Relaxed structures: P42/mnm ZnF2(100) on P21 Te2O5(100)

5 cells of ZnF2(100) on 2 of Te2O5(100), with [010] along [010]; the film is strained by +0.9% and −0.1% in the plane and −0.6% along its normal. The learned potential PET-MAD placed the film on the substrate, for up to three pairs of terminations. DFT then relaxed up to 6 Å on each side of the interface, with the rest of the substrate held and the rest of the film rigid, and the same atoms of each slab alone.

The interface (80 F, 80 O, 32 Te and 40 Zn atoms), relaxed in r2SCAN+rVV10:
232
Lattice="4.6808 0 0 0 15.8053 0 0 0 53.76" pbc="T T F"
O 2.295 4.751 7
O 2.295 12.654 7
O 0.811 2.86 8.262
O 0.811 10.763 8.262
Te 1.845 4.409 8.691
Te 1.845 12.311 8.691
O 2.746 6.081 9.233
O 2.746 13.983 9.233
Te 4.62 1.364 9.297
Te 4.62 9.267 9.297
O 1.593 0.471 9.401
O 1.593 8.374 9.401
O 3.033 3.404 9.827
O 3.033 11.306 9.827
O 0.617 5 10.107
O 0.617 12.902 10.107
O 3.911 0.094 10.826
Te 2.284 7.048 10.823
O 3.911 7.997 10.826
Te 2.284 14.95 10.823
O 0.459 2.379 10.874
O 0.459 10.282 10.874
Te 4.17 3.946 11.383
Te 4.17 11.849 11.383
O 3.298 5.524 11.844
O 3.298 13.427 11.844
O 3.079 2.778 12.47
O 3.079 10.681 12.47
O 0.756 4.254 12.791
O 0.756 12.156 12.791
O 0.985 1.481 13.469
O 0.985 9.383 13.469
Te 1.836 3.074 13.908
Te 1.836 10.977 13.908
O 2.779 4.661 14.41
O 2.779 12.563 14.41
Te 0.009 7.883 14.493
Te 0.009 15.786 14.493
O 1.652 6.994 14.579
O 1.652 14.896 14.579
O 3.064 2.071 15.05
O 3.064 9.974 15.05
O 0.724 3.552 15.439
O 0.724 11.454 15.439
O 3.993 6.532 15.91
O 3.993 14.434 15.91
Te 2.35 5.642 15.995
Te 2.35 13.545 15.995
O 0.438 0.962 16.079
O 0.438 8.865 16.079
Te 4.176 2.549 16.58
Te 4.176 10.452 16.58
O 3.325 4.142 17.019
O 3.325 12.045 17.019
O 3.051 1.407 17.645
O 3.051 9.309 17.645
O 0.71 2.811 18.026
O 0.71 10.713 18.026
O 0.985 0.075 18.653
O 0.985 7.978 18.653
Te 1.836 1.668 19.091
Te 1.836 9.571 19.091
O 2.779 3.255 19.593
O 2.779 11.157 19.593
Te 0.009 6.478 19.677
Te 0.009 14.38 19.677
O 1.652 5.588 19.762
O 1.652 13.491 19.762
O 3.064 0.666 20.233
O 3.064 8.568 20.233
O 0.724 2.146 20.622
O 0.724 10.049 20.622
O 3.993 5.126 21.093
O 3.993 13.029 21.093
Te 2.35 4.237 21.178
Te 2.35 12.139 21.178
O 0.438 7.459 21.262
O 0.438 15.362 21.262
Te 4.176 1.143 21.764
Te 4.176 9.046 21.764
O 3.325 2.736 22.202
O 3.325 10.639 22.202
O 3.055 7.871 22.838
O 3.081 0.019 22.866
O 0.729 1.422 23.247
O 0.719 9.306 23.18
O 1.037 14.52 23.728
O 0.972 6.54 23.855
Te 1.861 0.269 24.335
Te 1.803 8.156 24.267
O 1.385 11.962 24.437
Te 4.522 13.08 24.533
O 2.77 9.721 24.716
O 2.809 1.852 24.884
O 1.655 4.254 25.148
Te 4.666 5.178 25.062
O 3.133 14.983 25.398
O 2.971 7.225 25.513
O 0.613 8.773 25.758
O 0.752 0.65 25.922
O 3.743 11.799 25.919
Te 2.092 10.938 26.03
O 0.547 13.776 26.185
Te 2.327 2.898 26.43
O 4.01 3.726 26.43
O 0.459 6.287 26.506
Te 4.076 7.878 27.004
Te 4.31 15.25 27.015
O 3.195 9.503 27.455
O 3.252 0.816 27.674
F 3.168 13.843 27.78
O 3.357 6.797 28.256
F 0.829 8.297 28.311
F 1.521 4.873 28.391
F 1.274 11.623 28.463
O 0.776 14.997 28.462
F 1.007 2.186 28.712
Zn 1.945 0.575 29.322
Zn 1.776 13.343 29.282
Zn 1.87 6.645 29.384
Zn 2.143 10.098 29.392
Zn 1.911 3.609 29.749
F 2.986 11.71 30.228
F 2.785 8.521 30.32
F 2.846 14.803 30.25
F 2.966 2.089 30.358
F 2.76 5.239 30.59
F 0.488 6.853 30.746
F 0.537 10.044 30.697
F 0.554 13.224 30.829
F 0.598 0.551 30.933
F 0.443 3.745 30.997
Zn 4.304 8.502 31.669
Zn 4.303 11.632 31.71
Zn 4.277 14.78 31.717
Zn 4.295 2.084 31.827
Zn 4.246 5.34 31.866
F 3.384 10.061 32.637
F 3.363 13.208 32.643
F 3.347 0.522 32.675
F 3.366 3.691 32.741
F 3.401 6.963 32.693
F 1.045 8.475 33.109
F 1.039 11.615 33.128
F 1.032 2.145 33.2
F 1.043 5.332 33.174
F 1.015 14.778 33.175
Zn 1.942 0.567 34.079
Zn 1.942 3.728 34.079
Zn 1.942 6.889 34.079
Zn 1.942 10.05 34.079
Zn 1.942 13.211 34.079
F 2.847 2.153 35.01
F 2.847 5.314 35.01
F 2.847 8.475 35.01
F 2.847 11.636 35.01
F 2.847 14.797 35.01
F 0.506 0.573 35.473
F 0.506 3.734 35.473
F 0.506 6.895 35.473
F 0.506 10.056 35.473
F 0.506 13.217 35.473
Zn 4.282 2.148 36.406
Zn 4.282 5.309 36.406
Zn 4.282 8.47 36.406
Zn 4.282 11.631 36.406
Zn 4.282 14.792 36.406
F 3.38 0.56 37.339
F 3.38 3.721 37.339
F 3.38 6.882 37.339
F 3.38 10.043 37.339
F 3.38 13.204 37.339
F 1.04 2.141 37.799
F 1.04 5.302 37.799
F 1.04 8.463 37.799
F 1.04 11.624 37.799
F 1.04 14.785 37.799
Zn 1.942 0.567 38.733
Zn 1.942 3.728 38.733
Zn 1.942 6.889 38.733
Zn 1.942 10.05 38.733
Zn 1.942 13.211 38.733
F 2.847 2.153 39.665
F 2.847 5.314 39.665
F 2.847 8.475 39.665
F 2.847 11.636 39.665
F 2.847 14.797 39.665
F 0.506 0.573 40.128
F 0.506 3.734 40.128
F 0.506 6.895 40.128
F 0.506 10.056 40.128
F 0.506 13.217 40.128
Zn 4.282 2.148 41.06
Zn 4.282 5.309 41.06
Zn 4.282 8.47 41.06
Zn 4.282 11.631 41.06
Zn 4.282 14.792 41.06
F 3.362 0.566 41.975
F 3.362 3.727 41.975
F 3.362 6.888 41.975
F 3.362 10.049 41.975
F 3.362 13.21 41.975
F 1.019 2.146 42.476
F 1.019 5.307 42.476
F 1.019 8.469 42.476
F 1.019 11.63 42.476
F 1.019 14.791 42.476
Zn 1.944 0.567 43.39
Zn 1.944 3.728 43.39
Zn 1.944 6.889 43.39
Zn 1.944 10.05 43.39
Zn 1.944 13.211 43.39
F 2.901 2.147 44.281
F 2.901 5.308 44.281
F 2.901 8.469 44.281
F 2.901 11.63 44.281
F 2.901 14.791 44.281
F 0.618 0.568 44.872
F 0.618 3.729 44.872
F 0.618 6.89 44.872
F 0.618 10.051 44.872
F 0.618 13.212 44.872
Zn 4.238 2.144 45.758
Zn 4.238 5.305 45.758
Zn 4.238 8.466 45.758
Zn 4.238 11.627 45.758
Zn 4.238 14.788 45.758
F 3.668 0.563 46.724
F 3.668 3.724 46.724
F 3.668 6.885 46.724
F 3.668 10.046 46.724
F 3.668 13.207 46.724

The strained slab of P42/mnm ZnF2(100) alone (80 F and 40 Zn atoms), relaxed in r2SCAN+rVV10:
120
Lattice="4.6808 0 0 0 15.8053 0 0 0 32" pbc="T T F"
F 1.323 2.159 6.859
F 1.324 5.321 6.859
F 1.324 8.481 6.859
F 1.323 11.643 6.859
F 1.323 14.804 6.859
Zn 1.886 0.579 7.828
Zn 1.886 3.74 7.827
Zn 1.886 6.901 7.827
Zn 1.886 10.062 7.827
Zn 1.886 13.223 7.828
F 2.967 2.162 8.695
F 2.967 5.322 8.693
F 2.967 8.483 8.694
F 2.966 11.644 8.694
F 2.966 14.805 8.695
F 0.561 0.581 9.302
F 0.559 3.742 9.301
F 0.559 6.903 9.299
F 0.559 10.064 9.3
F 0.559 13.225 9.301
Zn 4.277 2.162 10.185
Zn 4.277 5.323 10.185
Zn 4.277 8.483 10.185
Zn 4.277 11.645 10.185
Zn 4.277 14.806 10.185
F 3.348 0.582 11.091
F 3.347 3.742 11.09
F 3.346 6.904 11.09
F 3.347 10.064 11.089
F 3.348 13.226 11.091
F 1.012 2.161 11.597
F 1.013 5.322 11.597
F 1.013 8.483 11.597
F 1.012 11.644 11.598
F 1.012 14.805 11.598
Zn 1.933 0.58 12.508
Zn 1.933 3.741 12.508
Zn 1.933 6.902 12.508
Zn 1.933 10.063 12.508
Zn 1.933 13.225 12.508
F 2.838 2.166 13.44
F 2.838 5.327 13.44
F 2.838 8.488 13.44
F 2.838 11.649 13.44
F 2.838 14.81 13.44
F 0.497 0.586 13.903
F 0.497 3.747 13.903
F 0.497 6.908 13.903
F 0.497 10.069 13.903
F 0.497 13.23 13.903
Zn 4.274 2.161 14.835
Zn 4.274 5.322 14.835
Zn 4.274 8.483 14.835
Zn 4.274 11.644 14.835
Zn 4.274 14.805 14.835
F 3.371 0.574 15.768
F 3.371 3.735 15.768
F 3.371 6.896 15.768
F 3.371 10.057 15.768
F 3.371 13.218 15.768
F 1.031 2.155 16.229
F 1.031 5.316 16.229
F 1.031 8.477 16.229
F 1.031 11.638 16.229
F 1.031 14.799 16.229
Zn 1.933 0.58 17.163
Zn 1.933 3.741 17.163
Zn 1.933 6.902 17.163
Zn 1.933 10.063 17.163
Zn 1.933 13.225 17.163
F 2.838 2.166 18.094
F 2.838 5.327 18.094
F 2.838 8.488 18.094
F 2.838 11.649 18.094
F 2.838 14.81 18.094
F 0.497 0.586 18.557
F 0.497 3.747 18.557
F 0.497 6.908 18.557
F 0.497 10.069 18.557
F 0.497 13.23 18.557
Zn 4.274 2.161 19.49
Zn 4.274 5.322 19.49
Zn 4.274 8.483 19.49
Zn 4.274 11.644 19.49
Zn 4.274 14.805 19.49
F 3.353 0.579 20.404
F 3.353 3.74 20.404
F 3.353 6.901 20.404
F 3.353 10.062 20.404
F 3.353 13.223 20.404
F 1.01 2.16 20.906
F 1.01 5.321 20.906
F 1.01 8.482 20.906
F 1.01 11.643 20.906
F 1.01 14.804 20.906
Zn 1.935 0.58 21.819
Zn 1.935 3.741 21.819
Zn 1.935 6.902 21.819
Zn 1.935 10.063 21.819
Zn 1.935 13.224 21.819
F 2.892 2.16 22.71
F 2.892 5.321 22.71
F 2.892 8.482 22.71
F 2.892 11.643 22.71
F 2.892 14.804 22.71
F 0.609 0.581 23.302
F 0.609 3.742 23.302
F 0.609 6.903 23.302
F 0.609 10.064 23.302
F 0.609 13.225 23.302
Zn 4.229 2.157 24.187
Zn 4.229 5.318 24.187
Zn 4.229 8.479 24.187
Zn 4.229 11.64 24.187
Zn 4.229 14.801 24.187
F 3.659 0.576 25.154
F 3.659 3.737 25.154
F 3.659 6.898 25.154
F 3.659 10.059 25.154
F 3.659 13.221 25.154

The interface (80 F, 80 O, 32 Te and 40 Zn atoms), relaxed in r2SCAN+rVV10:
232
Lattice="4.6808 0 0 0 15.8053 0 0 0 53.76" pbc="T T F"
O 1.704 5.208 7.007
O 1.704 13.111 7.007
O 0.927 2.917 8.198
O 0.927 10.819 8.198
Te 1.797 4.562 8.665
Te 1.797 12.464 8.665
Te 0.091 1.402 9.22
O 2.829 6.149 9.222
Te 0.091 9.305 9.22
O 2.829 14.052 9.222
O 1.78 0.601 9.386
O 1.78 8.504 9.386
O 3.09 3.527 9.689
O 3.09 11.429 9.689
O 0.649 5.089 10.127
O 0.649 12.991 10.127
O 4.097 0.105 10.76
O 0.486 2.457 10.801
Te 2.425 7.148 10.804
O 4.097 8.008 10.76
O 0.486 10.359 10.801
Te 2.425 15.051 10.804
Te 4.166 3.996 11.319
Te 4.166 11.899 11.319
O 3.304 5.565 11.831
O 3.304 13.467 11.831
O 3.054 2.798 12.36
O 3.054 10.7 12.36
O 0.733 4.26 12.752
O 0.733 12.162 12.752
O 0.985 1.481 13.393
O 0.985 9.383 13.393
Te 1.836 3.074 13.832
Te 1.836 10.977 13.832
O 2.779 4.661 14.333
O 2.779 12.563 14.333
Te 0.009 7.883 14.417
Te 0.009 15.786 14.417
O 1.652 6.994 14.502
O 1.652 14.896 14.502
O 3.064 2.071 14.973
O 3.064 9.974 14.973
O 0.724 3.552 15.362
O 0.724 11.454 15.362
O 3.993 6.532 15.833
O 3.993 14.434 15.833
Te 2.35 5.642 15.919
Te 2.35 13.545 15.919
O 0.438 0.962 16.002
O 0.438 8.865 16.002
Te 4.176 2.549 16.504
Te 4.176 10.452 16.504
O 3.325 4.142 16.943
O 3.325 12.045 16.943
O 3.051 1.407 17.569
O 3.051 9.309 17.569
O 0.71 2.811 17.95
O 0.71 10.713 17.95
O 0.985 0.075 18.576
O 0.985 7.978 18.576
Te 1.836 1.668 19.015
Te 1.836 9.571 19.015
O 2.779 3.255 19.517
O 2.779 11.157 19.517
Te 0.009 6.478 19.6
Te 0.009 14.38 19.6
O 1.652 5.588 19.686
O 1.652 13.491 19.686
O 3.064 0.666 20.157
O 3.064 8.568 20.157
O 0.724 2.146 20.546
O 0.724 10.049 20.546
O 3.993 5.126 21.017
O 3.993 13.029 21.017
Te 2.35 4.237 21.102
Te 2.35 12.139 21.102
O 0.438 7.459 21.186
O 0.438 15.362 21.186
Te 4.176 1.143 21.687
Te 4.176 9.046 21.687
O 3.325 2.736 22.126
O 3.325 10.639 22.126
O 3.062 7.861 22.743
O 3.043 0.017 22.751
O 0.721 9.292 23.124
O 0.708 1.424 23.168
O 0.993 14.494 23.605
O 1.003 6.529 23.761
Te 1.821 0.24 24.221
Te 1.841 8.138 24.19
O 1.548 11.989 24.45
Te 4.622 13.005 24.494
O 2.824 9.698 24.655
O 2.797 1.799 24.793
Te 4.68 5.136 24.923
O 1.639 4.172 24.984
O 3.103 14.954 25.236
O 3.047 7.194 25.411
O 0.685 8.729 25.702
O 0.716 0.596 25.814
O 3.897 11.7 25.91
Te 2.216 10.898 26.016
O 0.57 13.805 26.128
Te 2.313 2.849 26.324
O 3.981 3.717 26.32
O 0.549 6.197 26.384
Te 4.181 7.776 26.914
Te 4.159 15.212 26.864
O 3.312 9.407 27.41
O 3.312 0.936 27.536
O 3.14 13.991 27.769
O 3.422 6.667 28.109
F 0.913 8.173 28.243
F 0.771 15.263 28.319
F 1.669 11.524 28.504
F 1.466 4.891 28.564
F 1.304 2.168 28.793
Zn 2.348 0.582 29.314
Zn 2.515 9.947 29.306
Zn 2.507 13.15 29.35
Zn 2.094 6.598 29.389
Zn 2.274 3.605 29.711
F 3.451 11.566 30.21
F 3.384 2.091 30.314
F 3.183 8.419 30.286
F 3.202 14.843 30.322
F 3.213 5.188 30.486
F 0.961 9.953 30.686
F 0.99 13.193 30.682
F 0.839 6.821 30.813
F 0.995 0.471 30.871
F 0.914 3.678 31.096
Zn 4.663 8.455 31.685
Zn 0.112 11.57 31.66
Zn 0.028 14.719 31.693
Zn 0.021 2.021 31.79
Zn 4.617 5.262 31.856
F 3.801 10.03 32.63
F 3.801 13.132 32.588
F 3.78 0.464 32.673
F 3.736 3.619 32.706
F 3.771 6.895 32.681
F 1.438 8.43 33.109
F 1.472 11.572 33.098
F 1.439 14.699 33.136
F 1.42 2.057 33.197
F 1.414 5.277 33.189
Zn 2.349 0.504 34.064
Zn 2.349 3.665 34.064
Zn 2.349 6.826 34.064
Zn 2.349 9.987 34.064
Zn 2.349 13.148 34.064
F 3.254 2.089 34.995
F 3.254 5.25 34.995
F 3.254 8.412 34.995
F 3.254 11.573 34.995
F 3.254 14.734 34.995
F 0.912 0.51 35.458
F 0.912 3.671 35.458
F 0.912 6.832 35.458
F 0.912 9.993 35.458
F 0.912 13.154 35.458
Zn 0.008 2.084 36.391
Zn 0.008 5.246 36.391
Zn 0.008 8.407 36.391
Zn 0.008 11.568 36.391
Zn 0.008 14.729 36.391
F 3.786 0.497 37.324
F 3.786 3.658 37.324
F 3.786 6.819 37.324
F 3.786 9.98 37.324
F 3.786 13.141 37.324
F 1.447 2.078 37.784
F 1.447 5.239 37.784
F 1.447 8.4 37.784
F 1.447 11.561 37.784
F 1.447 14.722 37.784
Zn 2.349 0.504 38.718
Zn 2.349 3.665 38.718
Zn 2.349 6.826 38.718
Zn 2.349 9.987 38.718
Zn 2.349 13.148 38.718
F 3.254 2.089 39.65
F 3.254 5.25 39.65
F 3.254 8.412 39.65
F 3.254 11.573 39.65
F 3.254 14.734 39.65
F 0.912 0.51 40.113
F 0.912 3.671 40.113
F 0.912 6.832 40.113
F 0.912 9.993 40.113
F 0.912 13.154 40.113
Zn 0.008 2.084 41.045
Zn 0.008 5.246 41.045
Zn 0.008 8.407 41.045
Zn 0.008 11.568 41.045
Zn 0.008 14.729 41.045
F 3.769 0.502 41.96
F 3.769 3.664 41.96
F 3.769 6.825 41.96
F 3.769 9.986 41.96
F 3.769 13.147 41.96
F 1.425 2.083 42.461
F 1.425 5.244 42.461
F 1.425 8.405 42.461
F 1.425 11.566 42.461
F 1.425 14.727 42.461
Zn 2.351 0.503 43.375
Zn 2.351 3.664 43.375
Zn 2.351 6.825 43.375
Zn 2.351 9.987 43.375
Zn 2.351 13.148 43.375
F 3.308 2.084 44.266
F 3.308 5.245 44.266
F 3.308 8.406 44.266
F 3.308 11.567 44.266
F 3.308 14.728 44.266
F 1.025 0.505 44.857
F 1.025 3.666 44.857
F 1.025 6.827 44.857
F 1.025 9.988 44.857
F 1.025 13.149 44.857
Zn 4.645 2.081 45.743
Zn 4.645 5.242 45.743
Zn 4.645 8.403 45.743
Zn 4.645 11.564 45.743
Zn 4.645 14.725 45.743
F 4.075 0.5 46.71
F 4.075 3.661 46.71
F 4.075 6.822 46.71
F 4.075 9.983 46.71
F 4.075 13.144 46.71
